Relaxed point defects in BaNd4Se6 (Cmcm)

Each is one defect in a periodic cell, named by the atoms that it adds and removes. Nearby atoms may have rearranged, and its site needn't be the most stable one. Unless it was free, the lattice is the bulk crystal's, which may come from another functional.

One Nd vacancy (Ba6Nd23Se36), relaxed in r2SCAN+rVV10:
65
Lattice="-6.3773 -6.9555 0 0 -13.911 0 0 -27.822 21.6281" pbc="T T T"
Se -4.251 -13.909 -0.001
Se 0 -13.915 0.007
Se -2.127 -6.954 -0.001
Nd -4.254 -18.947 0.869
Nd -2.124 -11.992 0.869
Nd 0 -5.035 0.863
Se -2.124 -17.134 1.904
Se -4.253 -10.179 1.904
Se 0 -10.171 1.905
Nd -4.244 -15.208 2.754
Nd 0 -15.205 2.755
Nd -2.133 -8.253 2.754
Se -4.263 -20.263 3.484
Se -2.115 -13.308 3.484
Se 0 -6.361 3.472
Se -2.157 -23.2 5.402
Ba -2.134 -18.654 5.4
Se 0 -16.285 5.402
Se -4.221 -16.245 5.402
Ba -4.243 -11.698 5.4
Ba 0 -11.638 5.465
Se 0 -20.258 7.34
Se -4.241 -20.281 7.354
Se -2.136 -13.326 7.354
Nd 0 -15.216 8.005
Nd -2.093 -22.196 8.057
Nd -4.284 -15.241 8.057
Se 0 -24.089 8.84
Se -4.265 -24.061 8.977
Se -2.113 -17.105 8.977
Nd -2.077 -25.863 9.922
Nd 0 -18.996 9.937
Nd -4.3 -18.907 9.922
Se -4.225 -27.807 10.793
Se 0 -27.814 10.825
Se -2.153 -20.851 10.793
Nd -2.152 -29.708 11.717
Nd -4.225 -22.753 11.717
Se -4.161 -31.624 12.649
Se -2.216 -24.669 12.649
Se 0 -17.673 12.667
Nd -2.068 -33.565 13.621
Nd -4.309 -26.609 13.621
Nd 0 -26.392 13.6
Se 0 -21.545 14.186
Se -4.304 -35.345 14.283
Se -2.073 -28.389 14.283
Se -4.239 -39.378 16.228
Ba -2.11 -36.991 16.161
Se -2.138 -32.423 16.228
Ba 0 -30.066 16.246
Ba -4.267 -30.036 16.161
Se 0 -25.464 16.247
Se -4.247 -35.382 18.155
Se 0 -35.383 18.16
Se -2.13 -28.427 18.155
Nd -4.251 -40.437 18.863
Nd -2.126 -33.482 18.863
Nd 0 -26.534 18.891
Se -2.126 -38.518 19.738
Se -4.252 -31.563 19.738
Se 0 -31.558 19.73
Nd -4.25 -36.7 20.77
Nd 0 -36.7 20.767
Nd -2.127 -29.744 20.77

One Se vacancy (Ba6Nd24Se35), relaxed in r2SCAN+rVV10:
65
Lattice="-6.3773 -6.9555 0 0 -13.911 0 0 -27.822 21.6281" pbc="T T T"
Se -4.254 -13.902 0.007
Se -2.123 -6.946 0.007
Nd -4.236 -18.937 0.902
Nd -2.141 -11.982 0.902
Nd 0 -5.018 0.893
Se 0 -10.178 1.934
Se -2.107 -17.138 1.974
Se -4.271 -10.182 1.974
Nd 0 -15.115 2.52
Nd -4.238 -15.209 2.748
Nd -2.14 -8.254 2.748
Se -4.285 -20.293 3.521
Se -2.092 -13.338 3.521
Se 0 -6.367 3.502
Se -2.221 -23.212 5.407
Ba -2.163 -18.712 5.407
Se -4.157 -16.256 5.407
Ba -4.215 -11.756 5.407
Ba 0 -11.594 5.407
Se -4.285 -20.293 7.293
Se 0 -20.278 7.312
Se -2.092 -13.338 7.293
Nd -2.14 -22.165 8.066
Nd -4.238 -15.209 8.066
Nd 0 -15.115 8.294
Se -4.271 -24.093 8.84
Se -2.107 -17.138 8.84
Se 0 -24.089 8.88
Nd -2.141 -25.893 9.912
Nd -4.236 -18.937 9.912
Nd 0 -18.929 9.921
Se -4.254 -27.812 10.807
Se -2.123 -20.857 10.807
Se 0 -27.769 10.866
Nd -2.12 -29.759 11.629
Nd -4.257 -22.803 11.629
Nd 0 -22.793 11.648
Se -4.25 -31.561 12.688
Se -2.128 -24.606 12.688
Se 0 -17.655 12.696
Nd -2.13 -33.475 13.572
Nd -4.248 -26.519 13.572
Nd 0 -26.517 13.584
Se -4.25 -35.39 14.26
Se -2.127 -28.435 14.26
Se 0 -21.475 14.262
Se -4.252 -39.389 16.221
Ba -2.131 -36.999 16.221
Se -2.125 -32.434 16.221
Ba -4.246 -30.043 16.221
Ba 0 -30.049 16.221
Se 0 -25.459 16.221
Se -4.25 -35.39 18.182
Se 0 -35.386 18.18
Se -2.127 -28.435 18.182
Nd -4.248 -40.43 18.87
Nd -2.13 -33.475 18.87
Nd 0 -26.517 18.858
Se 0 -31.566 19.746
Se -2.128 -38.517 19.754
Se -4.25 -31.561 19.754
Nd -4.257 -36.714 20.813
Nd 0 -36.704 20.794
Nd -2.12 -29.759 20.813
Se 0 -27.769 21.576
